Relaxed surfaces of KAlO2 (Pbca)

Miller indices refer to the conventional cell with roughly a = 5.4 Å, b = 10.9 Å, c = 15.4 Å. A slab's termination, or an adsorbate's site, needn't be the most stable one. Unless it was free, the lattice is the bulk crystal's, which may come from another functional.

A (011) slab (32 Al, 32 K and 64 O atoms), relaxed in r2SCAN+rVV10 with the first 72 atoms held:
128
Lattice="5.3893 0 0 0 18.8477 0 0 0 33.8697" pbc="T T F"
K 3.78 2.174 12.186
K 1.373 16.269 12.212
K 1.373 6.99 12.418
K 4.304 11.741 12.389
O 1.042 3.254 12.794
O 4.464 17.482 12.791
O 4.348 9.019 12.934
O 0.926 13.638 12.936
K 1.086 0.532 13.339
K 4.016 5.283 13.309
K 1.609 10.098 13.542
K 4.016 14.851 13.515
Al 3.864 17.844 14.407
Al 1.307 3.709 14.469
O 3.736 0.737 14.56
O 0.926 5.415 14.647
Al 4.22 8.572 14.624
Al 1.307 13.226 14.601
O 2.293 17.082 14.594
O 2.973 12.668 14.67
O 3.096 7.247 14.883
O 2.973 3.456 14.97
O 0.278 11.929 15.189
O 0.402 8.138 15.276
O 0.278 2.716 15.49
Al 1.525 6.812 15.536
O 3.62 9.969 15.512
Al 4.002 2.159 15.558
O 1.042 14.647 15.599
O 4.988 17.15 15.566
Al 4.002 11.675 15.69
Al 1.17 16.388 15.753
K 1.321 0.534 16.644
K 4.304 5.286 16.618
K 1.321 10.102 16.85
K 3.78 14.853 16.821
O 3.62 1.747 17.223
O 1.653 6.366 17.226
O 3.736 12.131 17.366
O 1.769 16.75 17.368
K 4.068 8.395 17.741
K 1.609 3.644 17.771
K 4.068 17.963 17.947
K 1.086 13.21 17.974
Al 4.22 2.108 18.839
Al 1.387 6.821 18.901
O 0.402 1.347 19.026
O 4.348 3.85 18.992
Al 1.387 16.338 19.033
O 1.769 8.527 19.079
Al 3.864 11.684 19.056
O 5.111 15.78 19.102
O 4.988 10.359 19.315
O 5.111 6.568 19.402
O 2.416 15.041 19.621
O 2.293 11.25 19.708
O 2.416 5.828 19.921
O 4.464 13.081 19.944
O 3.096 1.414 19.998
Al 4.082 5.271 19.99
Al 1.17 9.924 19.968
O 1.653 17.759 20.031
Al 4.082 14.787 20.122
Al 1.525 0.653 20.185
K 3.78 8.398 21.05
K 1.373 3.646 21.076
K 1.373 13.214 21.282
K 4.304 17.965 21.253
O 4.464 4.859 21.655
O 1.042 9.478 21.658
O 0.926 1.014 21.8
O 4.348 15.243 21.798
K 1.396 12.92 7.798
K 3.672 8.56 8.124
K 3.703 3.26 8.436
O 1.821 10.438 8.436
O 3.547 14.237 8.372
O 3.693 5.893 8.542
K 1.682 16.022 8.952
K 1.094 6.734 9.125
K 4.063 11.694 9.124
Al 4.216 14.645 9.915
Al 1.426 10.085 10.092
O 0.412 13.893 10.146
O 4.467 16.403 10.148
O 1.809 2.346 10.161
Al 3.858 5.543 10.225
O 5.127 9.559 10.249
Al 1.351 0.736 10.369
O 4.954 4.155 10.519
O 5.122 0.356 10.612
O 2.431 8.764 10.736
O 2.457 18.392 10.851
O 2.323 5.035 10.95
Al 1.153 3.767 11.099
O 1.72 11.507 11.15
Al 4.135 17.808 11.08
O 4.515 6.868 11.154
O 3.091 14.096 11.187
Al 4.097 8.57 11.265
Al 1.551 13.247 11.32
K 4.084 11.489 22.158
K 1.155 6.75 22.407
K 1.591 16.129 22.4
K 3.94 2.156 22.577
Al 3.903 5.167 23.293
Al 1.329 9.909 23.363
Al 1.307 0.508 23.451
O 2.343 4.392 23.464
O 3.731 6.89 23.475
O 3.068 13.382 23.523
Al 4.229 14.659 23.473
O 2.932 18.682 23.497
O 0.899 11.566 23.561
O 3.032 9.635 23.746
O 0.449 14.29 23.966
O 0.264 18.041 23.959
Al 4.134 8.412 24.087
Al 4.044 17.613 24.188
Al 1.094 3.606 24.292
O 0.366 8.776 24.31
O 1.176 1.933 24.432
O 5.021 4.416 24.386
Al 1.574 12.97 24.391
O 3.602 16.021 24.501
K 4.324 12.011 25.848
O 1.777 12.903 26.084
K 1.464 15.402 26.124

A (011) slab (32 Al, 32 K and 64 O atoms), relaxed in r2SCAN+rVV10 with the first 76 atoms held:
128
Lattice="5.3893 0 0 0 18.8477 0 0 0 34.2383" pbc="T T F"
K 1.373 10.045 12.035
K 3.78 14.798 12.009
K 1.373 0.766 12.241
K 4.304 5.517 12.212
O 4.464 11.258 12.614
O 1.042 15.877 12.617
O 4.348 2.795 12.757
O 0.926 7.414 12.76
K 4.016 17.906 13.133
K 1.086 13.156 13.162
K 4.016 8.627 13.339
K 1.609 3.874 13.365
Al 3.864 11.62 14.23
Al 1.307 16.333 14.293
Al 4.22 2.348 14.447
Al 1.307 7.002 14.425
O 2.293 10.858 14.417
O 3.736 13.361 14.384
O 2.973 6.444 14.493
O 0.926 18.039 14.47
O 3.096 1.023 14.706
O 2.973 16.079 14.794
O 0.278 5.705 15.012
O 0.402 1.914 15.1
O 3.62 3.745 15.336
O 0.278 15.34 15.313
Al 1.525 0.588 15.359
O 1.042 8.423 15.422
O 4.988 10.926 15.389
Al 4.002 14.782 15.382
Al 4.002 5.451 15.513
Al 1.17 10.164 15.576
K 4.304 17.91 16.441
K 1.321 13.157 16.467
K 3.78 8.629 16.644
K 1.321 3.878 16.673
O 1.653 0.142 17.049
O 3.62 14.37 17.046
O 3.736 5.907 17.189
O 1.769 10.526 17.192
K 4.068 2.17 17.565
K 1.609 16.268 17.594
K 1.086 6.986 17.797
K 4.068 11.739 17.771
Al 1.387 0.597 18.725
Al 4.22 14.732 18.662
O 0.402 13.97 18.849
O 4.348 16.473 18.816
O 1.769 2.303 18.902
Al 3.864 5.46 18.879
O 5.111 9.556 18.925
Al 1.387 10.114 18.857
O 4.988 4.135 19.138
O 5.111 0.344 19.226
O 2.416 8.817 19.444
O 2.293 5.026 19.532
O 2.416 18.452 19.745
Al 1.17 3.7 19.791
O 4.464 6.857 19.768
O 3.096 14.038 19.821
Al 4.082 17.895 19.814
Al 4.082 8.563 19.945
O 1.653 11.535 19.854
Al 1.525 13.276 20.008
K 3.78 2.174 20.873
K 1.373 16.269 20.899
K 1.373 6.99 21.105
K 4.304 11.741 21.076
O 1.042 3.254 21.481
O 4.464 17.482 21.478
O 4.348 9.019 21.621
O 0.926 13.638 21.624
K 1.086 0.532 22.026
K 4.016 5.283 21.997
K 1.609 10.098 22.229
K 4.016 14.851 22.203
K 3.687 2.258 7.929
K 3.746 15.872 8.246
O 1.938 4.126 8.289
O 3.679 18.484 8.368
K 4.317 5.357 8.556
K 1.108 0.515 8.948
Al 1.474 3.841 9.922
O 0.149 7.457 10.023
O 4.456 10.222 10.037
O 1.808 14.994 9.955
O 5.139 3.369 10.073
Al 3.863 18.164 10.053
Al 4.271 8.556 10.153
Al 1.355 13.388 10.194
O 5.125 13.01 10.434
O 4.958 16.781 10.356
O 2.429 2.514 10.618
O 2.462 12.276 10.831
O 2.336 17.666 10.803
O 2.87 7.95 10.863
Al 4.113 11.668 10.936
Al 1.161 16.4 10.921
O 4.539 0.655 10.951
O 1.727 5.249 11.033
Al 4.113 2.356 11.081
Al 1.444 6.946 11.118
Al 3.945 17.951 23.121
O 3.662 0.799 23.206
Al 1.276 3.692 23.157
O 0.85 5.394 23.287
Al 4.228 8.496 23.317
Al 1.276 13.228 23.302
O 3.054 7.23 23.436
O 2.927 12.62 23.407
O 2.519 16.946 23.375
O 2.96 3.534 23.62
O 0.265 11.886 23.805
O 0.432 8.115 23.883
Al 4.034 11.508 24.045
Al 1.118 16.34 24.085
O 0.25 2.68 24.165
Al 1.526 6.733 24.186
O 0.933 14.674 24.201
O 5.24 17.439 24.215
Al 3.915 2.207 24.316
O 3.581 9.903 24.283
K 4.281 5.534 25.29
K 1.072 0.692 25.683
O 3.451 1.922 25.95
O 1.71 6.413 25.871
K 1.644 9.024 25.992
K 1.703 3.791 26.31

A (102) slab (48 Al, 48 K and 96 O atoms), relaxed in r2SCAN+rVV10 with the first 64 atoms held:
192
Lattice="10.8309 0 0 0 18.8177 0 0 0 28.0356" pbc="T T F"
Al 7.991 3.37 12.198
Al 8.256 12.779 12.198
Al 10.75 7.967 12.291
Al 5.496 17.376 12.291
O 8.54 1.715 12.412
O 1.045 4.029 12.36
O 5.599 6.185 12.398
Al 5.335 7.921 12.356
O 9.117 8.603 12.411
O 7.706 11.124 12.412
O 4.37 13.437 12.36
O 10.647 15.594 12.398
Al 0.08 17.33 12.356
O 7.129 18.012 12.411
Al 2.575 3.167 12.489
Al 2.84 12.575 12.489
O 1.045 9.246 12.719
O 4.37 18.655 12.719
O 9.117 4.539 12.858
O 3.702 8.253 12.912
O 7.129 13.948 12.858
O 1.714 17.661 12.912
O 6.461 3.545 13.051
O 9.786 12.954 13.051
Al 8.256 0.216 13.281
Al 7.991 9.625 13.281
O 2.291 1.668 13.359
O 3.702 4.189 13.36
Al 10.75 4.871 13.414
O 0.184 6.607 13.372
O 6.461 8.763 13.41
O 3.125 11.077 13.359
O 1.714 13.598 13.36
Al 5.496 14.279 13.414
O 5.232 16.016 13.372
O 9.786 18.172 13.41
Al 5.335 4.825 13.48
Al 0.08 14.234 13.48
Al 2.84 0.013 13.573
Al 2.575 9.422 13.573
K 7.999 6.596 14.35
K 8.247 16.005 14.35
K 10.705 1.717 14.515
K 5.541 11.126 14.515
K 5.29 1.688 14.558
K 0.126 11.096 14.558
K 2.584 6.297 14.779
K 2.832 15.706 14.779
O 7.706 0.584 14.909
O 8.54 9.993 14.909
O 0.184 4.323 15.063
O 5.599 5.382 15.124
O 5.232 13.732 15.063
O 10.647 14.791 15.124
O 2.291 9.12 15.279
O 3.125 18.529 15.279
K 7.999 3.408 15.409
K 8.247 12.817 15.409
K 10.705 8.017 15.63
K 5.541 17.426 15.63
K 5.29 7.988 15.673
K 0.126 17.396 15.673
K 2.584 3.108 15.838
K 2.832 12.517 15.838
O 1.031 7.067 7.939
O 4.385 16.476 7.939
O 8.579 4.725 7.972
O 5.64 9.217 7.981
O 7.668 14.134 7.972
O 10.607 18.626 7.981
O 7.149 2.148 8.09
O 9.098 11.557 8.09
Al 5.54 1.711 8.196
Al 8.035 6.295 8.154
Al 10.706 11.12 8.196
Al 8.212 15.704 8.154
Al 0.124 1.412 8.312
O 4.35 2.879 8.312
Al 5.291 10.821 8.312
O 1.066 12.288 8.312
Al 2.441 6.319 8.426
Al 2.974 15.727 8.426
O 1.676 1.892 8.72
O 6.465 6.595 8.684
O 9.112 7.486 8.659
O 3.739 11.301 8.72
O 9.781 16.004 8.684
O 7.135 16.895 8.659
Al 8.246 3.257 8.834
Al 8.001 12.666 8.834
O 5.265 0.225 8.955
O 9.769 2.393 9.009
O 2.365 4.735 9
Al 10.768 7.9 8.991
O 0.15 9.634 8.955
O 6.478 11.801 9.009
O 3.05 14.144 9
Al 5.478 17.309 8.991
O 3.739 7.194 9.051
Al 5.346 7.881 9.051
O 1.676 16.602 9.051
Al 0.07 17.29 9.051
Al 2.856 3.072 9.18
Al 2.559 12.48 9.18
K 8.235 0.2 9.738
K 8.012 9.609 9.738
K 10.717 4.774 9.874
K 5.529 14.183 9.874
K 5.268 4.768 10.027
K 0.148 14.177 10.027
K 2.559 9.365 10.259
K 2.857 18.774 10.259
O 7.726 3.676 10.479
O 8.521 13.085 10.479
O 0.281 7.407 10.656
O 5.597 8.477 10.7
O 5.135 16.815 10.656
O 10.65 17.886 10.7
O 3.193 2.808 10.887
O 2.222 12.217 10.887
K 7.999 6.489 11.177
K 8.248 15.897 11.177
K 5.576 1.668 11.328
K 10.671 11.077 11.328
K 0.103 1.662 11.397
K 5.312 11.07 11.397
K 2.603 6.173 11.579
K 2.813 15.582 11.579
Al 7.986 0.267 16.609
Al 8.26 9.676 16.609
Al 10.739 4.868 16.714
Al 5.508 14.277 16.714
O 1.054 0.973 16.795
O 5.608 3.105 16.833
Al 5.363 4.844 16.778
O 9.104 5.504 16.796
O 7.695 8.026 16.83
O 4.362 10.382 16.795
O 10.638 12.513 16.833
Al 0.053 14.253 16.778
O 7.142 14.913 16.796
O 8.551 17.434 16.83
Al 2.575 0.093 16.903
Al 2.84 9.501 16.903
O 1.045 6.132 17.196
O 4.371 15.541 17.196
O 9.106 1.426 17.298
O 3.723 5.174 17.314
O 7.14 10.835 17.298
O 1.693 14.583 17.314
O 6.443 0.454 17.434
O 9.803 9.863 17.434
O 3.71 1.088 17.818
O 0.12 3.514 17.83
Al 8.062 6.557 17.766
O 3.125 7.996 17.781
O 1.705 10.497 17.818
O 5.295 12.923 17.83
Al 8.184 15.966 17.766
O 2.291 17.404 17.781
Al 10.735 1.745 17.92
O 6.489 5.677 17.868
Al 5.512 11.154 17.92
O 9.758 15.086 17.868
Al 5.363 1.761 17.969
Al 0.053 11.17 17.969
Al 2.599 6.314 18.06
Al 2.816 15.723 18.06
K 7.965 3.511 18.598
K 8.281 12.92 18.598
K 5.638 8.061 18.784
K 10.608 17.47 18.784
K 0.194 8.11 18.856
K 5.221 17.518 18.856
K 2.46 3.201 19.063
K 2.956 12.609 19.063
O 8.706 6.945 19.335
O 7.54 16.354 19.335
O 0.166 1.147 19.535
O 5.249 10.556 19.535
O 5.726 2.255 19.594
O 10.52 11.663 19.594
K 7.93 0.357 19.756
O 2.437 5.979 19.758
K 8.316 9.766 19.756
O 2.979 15.388 19.758
K 10.726 5.228 19.917
K 5.52 14.636 19.917
K 5.026 4.782 19.965
K 0.39 14.191 19.965
K 3.025 9.38 20.072
K 2.39 18.789 20.072

A (001) slab (16 Al, 16 K and 32 O atoms), relaxed in r2SCAN+rVV10:
64
Lattice="5.3893 0 0 0 10.8309 0 0 0 30.4815" pbc="T T F"
O 3.341 2.461 8.028
K 3.92 5.259 7.978
O 4.743 7.876 8.028
K 4.164 10.674 7.978
Al 1.895 2.318 8.836
Al 0.8 7.734 8.836
O 0.95 0.908 9.099
O 1.745 6.323 9.099
O 1.427 3.567 9.919
O 1.268 8.983 9.919
K 4.478 2.521 10.439
Al 1.337 5.241 10.432
K 3.606 7.936 10.439
Al 1.358 10.657 10.432
O 2.986 0.264 10.921
O 5.098 5.679 10.921
O 0.301 0.047 11.82
O 2.394 5.463 11.82
Al 4.077 5.322 12.31
Al 4.006 10.738 12.31
K 1.684 2.546 12.453
K 1.011 7.962 12.453
O 4.463 3.723 12.935
O 3.621 9.139 12.935
O 3.698 1.057 13.608
O 4.386 6.472 13.608
Al 4.292 2.583 14.254
K 1.348 5.272 14.283
Al 3.792 7.998 14.254
K 1.347 10.688 14.283
O 0.455 2.28 15.014
O 2.239 7.695 15.014
O 3.15 3.136 15.467
O 4.934 8.551 15.467
K 4.042 0.143 16.198
Al 1.597 2.833 16.228
K 4.042 5.558 16.198
Al 1.097 8.248 16.228
O 1.003 4.359 16.874
O 1.691 9.774 16.874
O 1.769 1.692 17.546
O 0.926 7.108 17.546
K 4.379 2.869 18.029
K 3.705 8.285 18.029
Al 1.383 0.093 18.171
Al 1.312 5.509 18.171
O 2.996 5.368 18.662
O 5.088 10.783 18.662
O 0.292 5.152 19.56
O 2.403 10.567 19.56
Al 4.031 0.174 20.049
K 1.784 2.895 20.043
Al 4.053 5.589 20.049
K 0.911 8.31 20.043
O 4.121 1.848 20.563
O 3.963 7.264 20.563
O 3.644 4.508 21.383
O 4.44 9.923 21.383
Al 4.59 3.097 21.646
Al 3.494 8.513 21.646
K 1.226 0.157 22.503
O 0.647 2.955 22.454
K 1.469 5.572 22.503
O 2.048 8.37 22.454

A (021) slab (32 Al, 32 K and 64 O atoms), relaxed in r2SCAN+rVV10 with the first 50 atoms held:
128
Lattice="5.3893 0 0 0 32.6958 0 0 0 26.5309" pbc="T T F"
O 1.653 9.903 11.192
O 1.042 26.251 11.192
O 0.402 4.584 11.564
Al 4.22 5.368 11.59
O 2.293 20.932 11.564
Al 3.864 21.716 11.59
K 1.321 13.601 11.843
K 1.373 29.949 11.843
O 1.653 1.968 11.871
O 1.042 18.315 11.871
O 4.348 7.002 12.21
K 4.068 11.716 12.238
O 3.736 23.35 12.21
K 4.016 28.064 12.238
Al 1.525 3.602 12.491
O 3.096 4.386 12.518
Al 1.17 19.95 12.491
O 4.988 20.733 12.518
Al 1.387 9.888 12.929
O 3.736 15.415 12.89
Al 1.307 26.235 12.929
O 4.348 31.763 12.89
K 4.304 1.834 13.103
K 3.78 18.182 13.103
O 5.111 9.507 13.342
O 2.973 25.855 13.342
Al 4.082 8.1 13.556
O 2.416 8.655 13.641
O 1.769 11.481 13.562
Al 4.002 24.448 13.556
O 0.278 25.003 13.641
O 0.926 27.829 13.562
K 1.086 16.289 13.768
K 1.609 32.637 13.768
O 0.926 3.512 14.145
O 1.769 19.86 14.145
K 1.373 6.241 14.161
K 1.321 22.589 14.161
O 4.988 13.18 14.285
O 3.096 29.528 14.285
Al 3.864 14.526 14.395
Al 4.22 30.874 14.395
Al 1.17 12.585 14.796
Al 1.525 28.933 14.796
O 2.293 13.931 14.906
O 0.402 30.279 14.906
K 4.016 4.523 15.031
O 4.464 7.252 15.047
K 4.068 20.87 15.031
O 3.62 23.6 15.047
K 1.627 13.754 7.713
K 1.068 30.102 7.713
O 4.345 13.746 7.803
O 3.739 30.094 7.803
K 4.463 16.32 8.185
K 3.621 32.668 8.185
O 1.808 1.746 9.016
O 0.887 18.094 9.016
K 1.455 4.317 9.053
K 1.239 20.665 9.053
Al 4.286 12.825 9.232
Al 3.798 29.173 9.232
O 3.282 11.305 9.281
O 4.802 27.653 9.281
O 0.476 12.124 9.724
O 2.219 28.472 9.724
K 4.09 2.729 9.968
O 3.607 5.532 9.957
Al 1.772 11.11 9.987
K 3.994 19.077 9.968
O 4.477 21.88 9.957
Al 0.923 27.457 9.987
K 4.31 8.89 10.336
K 3.773 25.238 10.336
O 5.098 0.321 10.483
Al 1.399 0.871 10.462
O 2.986 16.669 10.483
Al 1.295 17.219 10.462
O 3.672 13.741 10.62
O 4.412 30.089 10.62
O 0.28 15.798 10.784
O 2.414 32.146 10.784
K 1.673 6.948 11.134
K 1.021 23.296 11.134
Al 4.002 15.408 11.151
Al 4.082 31.756 11.151
O 2.994 2.108 15.543
K 3.773 11.107 15.47
O 5.09 18.456 15.543
K 4.311 27.455 15.47
Al 1.338 2.698 15.652
O 4.467 15.646 15.664
Al 1.357 19.046 15.652
O 3.617 31.994 15.664
O 0.351 1.249 15.848
O 2.344 17.597 15.848
Al 4.098 0.89 15.903
Al 3.986 17.238 15.903
O 1.052 11.717 16.306
O 1.643 28.065 16.306
K 1.182 8.992 16.384
K 1.512 25.34 16.384
O 2.352 6.398 16.672
Al 3.914 7.188 16.717
O 0.343 22.746 16.672
Al 4.17 23.536 16.717
O 1.111 3.814 16.943
O 1.583 20.162 16.943
K 1.344 15.079 17.052
K 1.351 31.427 17.052
Al 1.086 5.46 17.283
O 3.782 8.82 17.29
Al 1.608 21.808 17.283
O 4.302 25.168 17.29
O 5.033 6.229 17.631
O 3.051 22.577 17.631
Al 1.307 11.828 18.086
Al 1.388 28.176 18.086
Al 4.142 10.115 18.318
O 2.994 11.33 18.335
Al 3.942 26.463 18.318
O 5.09 27.678 18.335
O 0.341 10.463 18.709
O 2.353 26.811 18.709
O 1.046 13.368 18.797
O 1.649 29.716 18.797
K 3.956 13.333 19.588
K 4.128 29.681 19.588
